Relaxed structures from a DFT study of an interstitial O2 molecule in amorphous In-Ga-Zn oxide (In:Ga:Zn = 3:1:2)

They can include metastable forms and reference structures, such as a clean host or a free molecule. Learned potentials proposed many of the starting structures, and made any amorphous part.

A periodic cell (Ga12In36O98Zn24, charge -2), relaxed in HSE06:
170
Lattice="12.9333 0 0 0 12.9333 0 0 0 12.9333" pbc="T T T"
O 4.867 8.496 0.078
O 4.066 11.572 0.051
O 7.113 6.662 0.23
O 7.966 4.078 0.413
O 7.087 10.665 0.37
Ga 1.096 5.048 0.556
O 7.64 0.765 0.688
Zn 3.278 2.558 0.681
In 6.094 4.816 0.877
O 10.3 2.989 1.004
O 4.292 5.677 1.018
O 10.665 12.688 1.014
O 12.232 5.115 1.076
In 8.883 11.585 1.137
Zn 11.163 6.761 1.155
Ga 12.398 11.838 1.206
O 0.243 0.554 1.252
Zn 8.475 7.705 1.254
O 12.117 8.507 1.313
O 1.799 6.638 1.384
Zn 5.927 9.318 1.435
O 2.007 3.791 1.53
In 1.294 8.781 1.485
O 9.52 9.721 1.893
O 3.084 1.019 2.144
O 1.791 10.892 2.085
In 3.613 11.834 2.055
O 5.576 12.643 2.174
In 10.796 1.441 2.309
In 8.916 4.282 2.31
O 9.58 6.366 2.268
Ga 7.243 1.059 2.539
O 7.167 8.357 2.589
Ga 11.173 9.412 2.625
In 3.188 5.406 2.727
O 12.22 10.877 2.786
O 8.761 2.175 2.896
O 6.897 4.932 2.942
O 4.807 10.12 2.878
In 1.185 1.302 3.005
O 8.049 12.287 2.973
O 12.471 2.5 3.135
In 12.449 4.509 3.348
Zn 4.13 1.971 3.516
O 6.036 2.025 3.52
O 1.592 8.652 3.571
O 4.33 6.939 3.668
O 12.169 6.525 3.764
Zn 8.611 9.009 3.767
In 6.233 11.389 3.793
O 10.365 4.338 3.862
In 6.447 6.852 3.883
O 10.719 0.262 4.005
O 4.118 3.935 3.958
O 1.512 5.202 4.061
O 10.571 8.765 4.206
In 1.029 10.733 4.172
In 3.735 8.817 4.32
In 10.198 6.454 4.373
O 0.629 12.8 4.56
O 2.408 1.932 4.659
Zn 9.31 2.495 4.75
In 6.188 3.711 4.777
In 9.1 12.196 4.846
In 0.898 7.14 4.888
O 8.316 7.209 4.934
O 7.824 10.434 4.856
O 3.063 10.7 4.918
O 8.05 0.873 5.418
In 2.451 3.879 5.43
O 5.657 8.437 5.48
O 5.469 12.297 5.492
O 6.181 5.641 5.671
In 11.797 0.516 5.793
O 8.164 3.754 5.758
Zn 11.118 9.846 5.763
O 0.084 9.922 5.885
Zn 1.82 0.609 5.956
O 2.705 7.646 5.964
O 10.668 2.205 6.111
Ga 4.079 11.39 6.284
O 0.528 3.833 6.395
In 4.562 6.722 6.393
O 10.559 11.749 6.351
O 10.335 5.955 6.517
O 5.531 2.666 6.553
In 7.371 9.121 6.56
In 6.522 0.859 6.748
In 8.079 5.659 6.671
O 3.6 4.872 6.785
O 0.12 6.827 6.784
O 9.562 9.245 6.791
O 2.865 12.469 7.084
O 0.29 0.845 7.335
In 12.101 5.034 7.353
O 2.992 2.315 7.518
In 9.33 2.788 7.526
Zn 10.342 7.649 7.503
O 4.694 10.374 7.663
Zn 1.018 2.619 7.777
Ga 4.463 3.53 7.821
Zn 1.757 7.142 7.78
O 7.649 7.408 7.794
Zn 0.351 9.927 7.791
O 7.566 10.749 7.91
O 7.99 1.41 8.189
In 9.652 10.944 8.163
Ga 3.597 0.731 8.286
O 4.462 7.494 8.321
O 5.338 0.184 8.405
O 8.546 4.501 8.452
O 11.64 8.844 8.503
O 11.081 3.449 8.697
O 5.465 4.843 8.71
O 1.662 8.812 8.862
In 3.637 9.281 9.031
O 2.413 5.835 9.104
Zn 0.544 12.892 9.114
In 5.999 11.229 9.16
O 10.002 6.848 9.334
O 0.102 11.101 9.281
O 12.495 5.7 9.39
Ga 4.223 6.016 9.381
O 10.709 9.572 9.374
Ga 8.26 7.363 9.525
O 9.828 12.423 9.529
O 0.99 3.297 9.606
O 2.385 0.558 9.655
Zn 7.062 4.305 9.698
Zn 10.147 4.904 9.677
O 4.244 2.833 9.825
Zn 11.803 7.4 9.928
In 8.201 0.801 10.103
Ga 1.113 5.089 10.133
Zn 12.057 2.592 10.153
Zn 2.477 2.438 10.425
O 5.149 9.697 10.406
O 7.44 6.06 10.559
O 7.752 8.72 10.641
O 2.694 10.82 10.676
O 12.515 0.753 10.751
O 7.125 2.656 10.791
In 0.846 9.894 10.821
O 7.095 12.055 10.784
O 4.495 6.583 11.074
Ga 5.361 2.431 11.254
O 12.506 8.377 11.343
In 10.871 12.521 11.34
Zn 7.94 10.419 11.421
O 4.995 0.655 11.523
O 9.663 1.358 11.465
In 3.117 12.703 11.465
O 10.191 4.827 11.598
In 6.178 7.697 11.561
O 1.701 5.469 11.826
O 12.658 3.223 11.979
Zn 3.861 9.864 12.04
O 9.692 10.883 12.108
O 2.316 1.58 12.194
Zn 8.618 5.777 12.183
In 10.979 9.262 12.364
Zn 0.391 1.472 12.482
O 2.151 8.812 12.522
O 12.423 11.028 12.455
Zn 8.58 2.335 12.721
In 3.233 6.94 12.676
Ga 11.255 3.978 12.781
O 9.875 7.55 12.76
O 5.002 3.147 12.927
In 6.052 12.479 12.903
